Relaxed crystal structures

P3N5 (Imm2), relaxed in r2SCAN:
{"group": "Imm2", "cell": {"a": 13.449, "b": 2.62, "c": 4.411}, "sites": [["P", "2b", 0, 0.5, 0.25], ["P", "4c", 0.1923, 0, 0.4656], ["N", "2a", 0, 0, 0.0564], ["N", "4c", 0.3944, 0, 0.9576], ["N", "4c", 0.2291, 0, 0.8297]]}

SrBe5N4 (I-4), relaxed in r2SCAN:
{"group": "I-4", "cell": {"a": 7.222, "c": 3.096}, "sites": [["Sr", "2a", 0, 0, 0], ["Be", "2c", 0, 0.5, 0.25], ["Be", "8g", 0.2951, 0.1516, 0.4579], ["N", "8g", 0.4087, 0.2126, -0.0271]]}

Ca2Be7N6 (R3), relaxed in r2SCAN:
{"group": "R3", "cell": {"a": 5.119, "c": 17.303}, "sites": [["Ca", "3a", 0, 0, 0.3333], ["Ca", "3a", 0, 0, 0.6666], ["Be", "3a", 0, 0, 0.08], ["Be", "9b", 0.3375, 0.0115, 0.2152], ["Be", "9b", 0.6861, 0.0249, 0.8018], ["N", "9b", 0.3158, 0.0004, 0.1018], ["N", "9b", 0.6653, 0.0041, 0.9004]]}

Be3PN (Imma), relaxed in r2SCAN:
{"group": "Imma", "cell": {"a": 4.758, "b": 7.719, "c": 4.926}, "sites": [["Be", "4e", 0, 0.25, 0.0819], ["Be", "8g", 0.25, 0.5614, 0.25], ["P", "4e", 0, 0.25, 0.51], ["N", "4a", 0, 0, 0]]}

Be3PN (I212121), relaxed in r2SCAN:
{"group": "I2_12_12_1", "cell": {"a": 4.72, "b": 4.404, "c": 9.163}, "sites": [["N", "4c", 0, 0.25, 0.1476], ["P", "4c", 0, 0.25, 0.6117], ["Be", "4a", 0.222, 0, 0.25], ["Be", "4a", 0.7923, 0, 0.25], ["Be", "4b", 0.25, 0.3866, 0]]}

CuPN2 (Pna21), relaxed in r2SCAN:
{"group": "Pna2_1", "cell": {"a": 4.965, "b": 6.266, "c": 4.954}, "sites": [["Cu", "4a", 0.0659, 0.6311, 0.987], ["P", "4a", 0.0612, 0.1232, -0.0242], ["N", "4a", 0.0431, 0.0846, 0.3051], ["N", "4a", 0.1201, 0.6646, 0.3948]]}
